Relaxed structures: I4/mcm Pt3Ge(112) on P21/c Pb2O3(100)

1 cell of Pt3Ge(112) on 1 of Pb2O3(100), with [11-1] along [010]; the film is strained by +1.4% and +0.2% in the plane and −0.6% along its normal. The learned potential PET-MAD placed the film on the substrate, for up to three pairs of terminations. DFT then relaxed up to 6 Å on each side of the interface, with the rest of the substrate held and the rest of the film rigid, and the same atoms of each slab alone.

The interface (10 Ge, 48 O, 32 Pb and 30 Pt atoms), relaxed in r2SCAN+rVV10:
120
Lattice="5.6587 0 0 0 7.8235 0 0 0 53.76" pbc="T T F"
Pb 4.217 3.003 6.519
Pb 4.272 6.915 6.518
O 0.538 3.888 6.633
O 2.291 7.802 6.629
O 5.07 1.151 7.732
O 3.422 5.063 7.732
Pb 1.425 0.432 8.415
Pb 1.407 4.344 8.415
O 2.553 2.39 8.576
O 0.28 6.3 8.582
O 5.294 3.634 9.659
O 3.198 7.547 9.658
Pb 4.268 1.659 9.753
Pb 4.219 5.57 9.753
O 0.564 0.9 10.367
O 2.264 4.809 10.367
O 3.547 2.048 11.696
O 4.94 5.96 11.696
Pb 1.359 2.694 11.824
Pb 1.47 6.606 11.824
Pb 4.188 0.368 13.371
Pb 4.3 4.28 13.371
O 0.718 1.014 13.5
O 2.111 4.926 13.5
O 3.346 2.185 14.744
O 5.142 6.097 14.744
Pb 1.439 1.354 15.456
Pb 1.39 5.266 15.456
O 0.381 3.303 15.612
O 2.448 7.215 15.612
O 5.278 0.712 16.542
O 3.211 4.623 16.542
Pb 4.219 2.66 16.698
Pb 4.269 6.572 16.698
O 2.313 1.829 17.411
O 0.516 5.741 17.411
O 4.94 3 18.655
O 3.547 6.912 18.655
Pb 1.47 3.647 18.783
Pb 1.359 7.558 18.783
Pb 4.3 1.32 20.33
Pb 4.188 5.232 20.33
O 2.111 1.966 20.459
O 0.718 5.878 20.459
O 5.142 3.138 21.703
O 3.346 7.049 21.703
Pb 1.39 2.307 22.415
Pb 1.439 6.218 22.415
O 0.381 0.343 22.571
O 2.448 4.255 22.571
O 3.211 1.664 23.501
O 5.278 5.576 23.501
Pb 4.269 3.613 23.657
Pb 4.219 7.524 23.657
O 0.516 2.781 24.369
O 2.313 6.693 24.369
O 4.94 0.041 25.613
O 3.547 3.953 25.613
Pb 1.47 0.687 25.742
Pb 1.359 4.599 25.742
Pb 4.188 2.272 27.289
Pb 4.3 6.184 27.289
O 0.718 2.919 27.418
O 2.111 6.83 27.418
O 5.154 0.14 28.692
O 3.318 4.066 28.692
Pb 1.415 3.252 29.396
Pb 1.408 7.184 29.377
O 2.433 1.298 29.63
O 0.425 5.221 29.726
O 5.277 2.611 30.56
O 3.188 6.513 30.581
Pb 4.285 0.636 30.671
Pb 4.186 4.532 30.67
O 2.297 3.721 31.415
O 0.533 7.674 31.402
Pb 1.372 5.907 32.58
O 3.644 0.871 32.79
Pb 1.503 1.995 32.774
O 4.883 4.791 32.807
Ge 4.404 0.622 34.412
Ge 4.144 4.561 34.407
Pt 1.779 4.527 34.961
Pt 0.545 2.085 35.566
Pt 0.55 7 35.554
Pt 3.472 2.48 35.702
Pt 3.473 6.619 35.72
Pt 5.204 4.544 36.625
Ge 2.068 0.634 36.856
Ge 1.944 4.554 37.376
Pt 4.647 0.643 37.479
Pt 0.687 2.641 38.436
Pt 0.678 6.457 38.435
Pt 3.54 3.047 38.461
Pt 3.539 6.053 38.464
Pt 2.361 0.635 39.334
Ge 5.09 4.548 39.672
Ge 4.837 0.632 39.927
Pt 1.923 4.547 40.262
Pt 0.75 2.114 41.184
Pt 3.58 2.475 41.184
Pt 3.582 6.617 41.185
Pt 0.752 6.98 41.187
Pt 5.237 4.545 42.108
Ge 2.365 0.635 42.428
Ge 2.07 4.549 42.681
Pt 4.812 0.637 43.181
Pt 0.838 2.685 43.875
Pt 3.617 3.055 43.911
Pt 3.619 6.042 43.912
Pt 0.839 6.415 43.877
Pt 2.416 0.641 44.888
Ge 5.263 4.548 44.967
Ge 4.84 0.64 45.708
Pt 2.005 4.549 45.776
Pt 0.883 2.157 46.586
Pt 3.652 2.559 46.609
Pt 3.651 6.543 46.607
Pt 0.882 6.946 46.581
Pt 5.301 4.551 47.261

The strained slab of I4/mcm Pt3Ge(112) alone (10 Ge and 30 Pt atoms), relaxed in r2SCAN+rVV10:
40
Lattice="5.6587 0 0 0 7.8235 0 0 0 26.88" pbc="T T F"
Ge 4.145 4.533 6.958
Ge 4.716 0.622 7.192
Pt 1.768 4.533 7.62
Pt 0.67 2.135 8.334
Pt 3.526 2.477 8.291
Pt 3.526 6.59 8.291
Pt 0.67 6.931 8.334
Pt 5.138 4.533 9.304
Ge 2.184 0.621 9.498
Ge 1.895 4.533 9.993
Pt 4.675 0.622 10.104
Pt 0.651 2.642 11.129
Pt 3.504 3.025 11.074
Pt 3.503 6.041 11.074
Pt 0.65 6.425 11.13
Pt 2.34 0.621 11.965
Ge 5.063 4.533 12.319
Ge 4.809 0.618 12.574
Pt 1.895 4.532 12.909
Pt 0.723 2.099 13.831
Pt 3.552 2.46 13.831
Pt 3.554 6.603 13.833
Pt 0.724 6.965 13.834
Pt 5.209 4.531 14.755
Ge 2.338 0.62 15.075
Ge 2.042 4.534 15.329
Pt 4.785 0.622 15.828
Pt 0.811 2.671 16.523
Pt 0.812 6.4 16.524
Pt 3.59 3.041 16.558
Pt 3.591 6.027 16.559
Pt 2.388 0.627 17.535
Ge 5.236 4.533 17.614
Ge 4.813 0.625 18.355
Pt 1.978 4.535 18.424
Pt 0.856 2.142 19.233
Pt 0.855 6.931 19.229
Pt 3.624 2.545 19.256
Pt 3.624 6.529 19.254
Pt 5.273 4.536 19.908

The interface (10 Ge, 48 O, 32 Pb and 30 Pt atoms), relaxed in r2SCAN+rVV10:
120
Lattice="5.6587 0 0 0 7.8235 0 0 0 56" pbc="T T F"
Pb 4.217 3.003 7.463
Pb 4.272 6.915 7.462
O 0.538 3.888 7.578
O 2.291 7.802 7.574
O 5.07 1.151 8.677
O 3.422 5.063 8.677
Pb 1.425 0.432 9.359
Pb 1.407 4.344 9.359
O 2.553 2.39 9.52
O 0.28 6.3 9.526
O 5.294 3.634 10.603
O 3.198 7.547 10.602
Pb 4.268 1.659 10.697
Pb 4.219 5.57 10.697
O 0.564 0.9 11.311
O 2.264 4.809 11.312
O 3.547 2.048 12.64
O 4.94 5.96 12.64
Pb 1.359 2.694 12.769
Pb 1.47 6.606 12.769
Pb 4.188 0.368 14.315
Pb 4.3 4.28 14.315
O 0.718 1.014 14.444
O 2.111 4.926 14.444
O 3.346 2.185 15.688
O 5.142 6.097 15.688
Pb 1.439 1.354 16.401
Pb 1.39 5.266 16.401
O 0.381 3.303 16.556
O 2.448 7.215 16.556
O 5.278 0.712 17.486
O 3.211 4.623 17.486
Pb 4.219 2.66 17.642
Pb 4.269 6.572 17.642
O 2.313 1.829 18.355
O 0.516 5.741 18.355
O 4.94 3 19.599
O 3.547 6.912 19.599
Pb 1.47 3.647 19.727
Pb 1.359 7.558 19.727
Pb 4.3 1.32 21.274
Pb 4.188 5.232 21.274
O 2.111 1.966 21.403
O 0.718 5.878 21.403
O 5.142 3.138 22.647
O 3.346 7.049 22.647
Pb 1.39 2.307 23.36
Pb 1.439 6.218 23.36
O 0.381 0.343 23.515
O 2.448 4.255 23.515
O 3.211 1.664 24.445
O 5.278 5.576 24.445
Pb 4.269 3.613 24.601
Pb 4.219 7.524 24.601
O 0.516 2.781 25.314
O 2.313 6.693 25.314
O 4.94 0.041 26.558
O 3.547 3.953 26.558
Pb 1.47 0.687 26.686
Pb 1.359 4.599 26.686
Pb 4.188 2.272 28.233
Pb 4.3 6.184 28.233
O 0.718 2.919 28.362
O 2.111 6.83 28.362
O 5.159 0.172 29.598
O 3.364 4.068 29.634
Pb 1.445 3.279 30.298
Pb 1.38 7.154 30.334
O 2.441 1.284 30.442
O 0.343 5.208 30.439
Pb 4.24 0.652 31.526
O 5.296 2.596 31.468
O 3.194 6.537 31.459
Pb 4.208 4.579 31.609
O 2.279 3.783 32.263
O 0.445 7.658 32.312
O 3.233 1.036 33.406
O 5.209 4.645 33.513
Pb 1.042 2.423 33.639
Pb 1.282 6.163 33.867
Ge 3.755 0.847 35.077
Pt 4.035 4.741 35.272
Pt 5.263 7.101 36.122
Pt 5.227 2.383 36.242
Pt 2.384 2.361 36.461
Pt 2.416 7.133 36.459
Pt 0.405 4.755 37.092
Ge 2.784 4.729 37.229
Ge 0.896 0.799 37.703
Pt 4.059 0.816 38.318
Pt 0.136 2.902 39.137
Pt 0.139 6.559 39.146
Pt 2.889 3.255 39.197
Pt 2.889 6.21 39.191
Pt 1.789 0.819 40.043
Ge 4.53 4.729 40.306
Ge 4.25 0.815 40.69
Pt 1.317 4.731 40.961
Pt 0.144 2.297 41.883
Pt 2.974 2.658 41.883
Pt 2.975 6.801 41.885
Pt 0.145 7.163 41.886
Pt 4.631 4.729 42.807
Ge 1.717 0.82 43.143
Ge 1.464 4.728 43.398
Pt 4.192 0.818 43.831
Pt 0.223 2.87 44.591
Pt 0.224 6.592 44.59
Pt 3.007 3.249 44.655
Pt 3.007 6.21 44.655
Pt 1.792 0.82 45.569
Ge 4.686 4.731 45.699
Ge 4.274 0.817 46.298
Pt 1.411 4.731 46.518
Pt 0.21 2.35 47.388
Pt 3.017 2.65 47.418
Pt 3.015 6.814 47.421
Pt 0.211 7.113 47.387
Pt 4.584 4.733 47.995
Ge 1.801 0.823 48.522

The strained slab of I4/mcm Pt3Ge(112) alone (10 Ge and 30 Pt atoms), relaxed in r2SCAN+rVV10:
40
Lattice="5.6587 0 0 0 7.8235 0 0 0 26.88" pbc="T T F"
Ge 4.019 0.773 6.849
Pt 1.201 4.685 7.368
Pt 5.633 2.303 7.949
Pt 2.804 2.622 7.912
Pt 2.803 6.748 7.912
Pt 5.633 7.068 7.949
Pt 4.423 4.685 8.776
Ge 1.557 0.773 9.062
Ge 1.13 4.685 9.676
Pt 4.036 0.773 9.771
Pt 5.599 2.809 10.732
Pt 2.817 3.198 10.659
Pt 2.816 6.172 10.659
Pt 5.599 6.561 10.733
Pt 1.632 0.773 11.539
Ge 4.336 4.685 11.93
Ge 4.086 0.771 12.219
Pt 1.192 4.685 12.509
Pt 0.02 2.251 13.431
Pt 2.849 2.612 13.431
Pt 2.851 6.755 13.433
Pt 0.021 7.117 13.434
Pt 4.506 4.683 14.355
Ge 1.593 0.774 14.691
Ge 1.339 4.682 14.947
Pt 4.067 0.772 15.379
Pt 0.098 2.824 16.139
Pt 0.1 6.546 16.139
Pt 2.882 3.203 16.203
Pt 2.882 6.165 16.203
Pt 1.668 0.774 17.117
Ge 4.561 4.685 17.247
Ge 4.149 0.771 17.846
Pt 1.286 4.686 18.066
Pt 0.086 2.304 18.936
Pt 0.087 7.067 18.935
Pt 2.892 2.604 18.966
Pt 2.891 6.769 18.97
Pt 4.46 4.687 19.544
Ge 1.676 0.777 20.07

The interface (10 Ge, 48 O, 32 Pb and 30 Pt atoms), relaxed in r2SCAN+rVV10:
120
Lattice="5.6587 0 0 0 7.8235 0 0 0 56" pbc="T T F"
Pb 4.217 3.003 7.468
Pb 4.272 6.915 7.467
O 0.538 3.888 7.582
O 2.291 7.802 7.579
O 5.07 1.151 8.681
O 3.422 5.063 8.681
Pb 1.425 0.432 9.364
Pb 1.407 4.344 9.364
O 2.553 2.39 9.525
O 0.28 6.3 9.531
O 5.294 3.634 10.608
O 3.198 7.547 10.607
Pb 4.268 1.659 10.702
Pb 4.219 5.57 10.702
O 0.564 0.9 11.316
O 2.264 4.809 11.317
O 3.547 2.048 12.645
O 4.94 5.96 12.645
Pb 1.359 2.694 12.774
Pb 1.47 6.606 12.774
Pb 4.188 0.368 14.32
Pb 4.3 4.28 14.32
O 0.718 1.014 14.449
O 2.111 4.926 14.449
O 3.346 2.185 15.693
O 5.142 6.097 15.693
Pb 1.439 1.354 16.405
Pb 1.39 5.266 16.405
O 0.381 3.303 16.561
O 2.448 7.215 16.561
O 5.278 0.712 17.491
O 3.211 4.623 17.491
Pb 4.219 2.66 17.647
Pb 4.269 6.572 17.647
O 2.313 1.829 18.36
O 0.516 5.741 18.36
O 4.94 3 19.604
O 3.547 6.912 19.604
Pb 1.47 3.647 19.732
Pb 1.359 7.558 19.732
Pb 4.3 1.32 21.279
Pb 4.188 5.232 21.279
O 2.111 1.966 21.408
O 0.718 5.878 21.408
O 5.142 3.138 22.652
O 3.346 7.049 22.652
Pb 1.39 2.307 23.364
Pb 1.439 6.218 23.364
O 0.381 0.343 23.52
O 2.448 4.255 23.52
O 3.211 1.664 24.45
O 5.278 5.576 24.45
Pb 4.269 3.613 24.606
Pb 4.219 7.524 24.606
O 0.516 2.781 25.319
O 2.313 6.693 25.319
O 4.94 0.041 26.563
O 3.547 3.953 26.563
Pb 1.47 0.687 26.691
Pb 1.359 4.599 26.691
Pb 4.188 2.272 28.238
Pb 4.3 6.184 28.238
O 0.718 2.919 28.367
O 2.111 6.83 28.367
O 5.146 0.155 29.652
O 3.406 4.048 29.662
Pb 1.483 3.282 30.305
Pb 1.416 7.207 30.313
O 2.482 1.305 30.457
O 0.473 5.225 30.659
O 3.21 6.497 31.464
Pb 4.277 0.625 31.614
O 5.394 2.578 31.556
Pb 4.274 4.52 31.705
O 2.335 3.648 32.334
O 0.59 7.713 32.325
O 3.355 0.991 33.474
Pb 1.33 1.938 33.534
Pb 1.583 5.854 33.487
O 5.013 4.972 33.837
Pt 3.489 0.363 35.498
Ge 4.675 5.639 35.508
Pt 0.538 7.6 35.533
Pt 2.378 5.723 36.26
Pt 1.571 2.146 36.362
Ge 4.795 2.096 36.543
Pt 0.219 4.363 37.278
Pt 3.277 3.692 37.822
Pt 3.183 7.644 38.018
Pt 0.358 7.064 38.115
Ge 1.821 1.713 38.899
Pt 4.994 1.693 38.94
Ge 1.813 5.377 39.068
Pt 4.276 5.617 39.635
Pt 0.371 3.669 40.529
Pt 3.132 3.174 40.575
Pt 3.022 0.284 40.684
Pt 0.235 7.651 40.735
Pt 1.977 5.678 41.51
Ge 4.723 1.763 41.846
Ge 4.469 5.679 42.102
Pt 1.555 1.764 42.437
Pt 3.212 3.837 43.359
Pt 0.383 4.198 43.359
Pt 0.384 7.155 43.361
Pt 3.214 7.517 43.36
Pt 4.891 1.826 44.27
Ge 1.954 5.672 44.6
Ge 1.791 2.018 44.932
Pt 4.403 5.697 45.2
Pt 0.507 7.779 45.912
Pt 3.354 0.426 45.992
Pt 0.417 3.668 46.159
Pt 3.411 3.243 46.724
Pt 2.011 5.668 47.002
Ge 4.405 5.391 47.667
Pt 1.392 1.71 47.791
Ge 4.667 1.491 47.943
Pt 0.247 7.088 48.485
Pt 3.106 7.55 48.595

The strained slab of I4/mcm Pt3Ge(112) alone (10 Ge and 30 Pt atoms), relaxed in r2SCAN+rVV10:
40
Lattice="5.6587 0 0 0 7.8235 0 0 0 26.88" pbc="T T F"
Pt 3.569 0.334 6.979
Pt 0.824 7.689 6.952
Ge 4.905 5.92 7.57
Pt 1.811 2.235 7.669
Pt 2.515 5.685 7.691
Ge 5.068 2.015 7.871
Pt 0.479 4.259 8.912
Pt 3.474 3.651 9.234
Pt 0.42 7.055 9.533
Pt 3.255 7.574 9.55
Ge 1.971 1.758 10.215
Pt 5.14 1.669 10.331
Ge 2.044 5.447 10.499
Pt 4.478 5.539 11.118
Pt 3.284 3.144 12.005
Pt 0.534 3.602 11.998
Pt 3.176 0.27 12.144
Pt 0.382 7.645 12.169
Pt 2.128 5.659 12.954
Ge 4.873 1.744 13.29
Ge 4.62 5.66 13.545
Pt 1.706 1.745 13.88
Pt 3.363 3.817 14.802
Pt 0.533 4.179 14.802
Pt 0.535 7.136 14.805
Pt 3.364 7.498 14.804
Pt 5.042 1.807 15.713
Ge 2.104 5.653 16.044
Ge 1.942 1.999 16.376
Pt 4.554 5.678 16.643
Pt 3.505 0.407 17.435
Pt 0.658 7.76 17.356
Pt 0.568 3.649 17.602
Pt 3.562 3.224 18.167
Pt 2.162 5.649 18.446
Ge 4.556 5.372 19.111
Pt 1.543 1.691 19.234
Ge 4.818 1.472 19.386
Pt 0.398 7.069 19.928
Pt 3.256 7.531 20.038
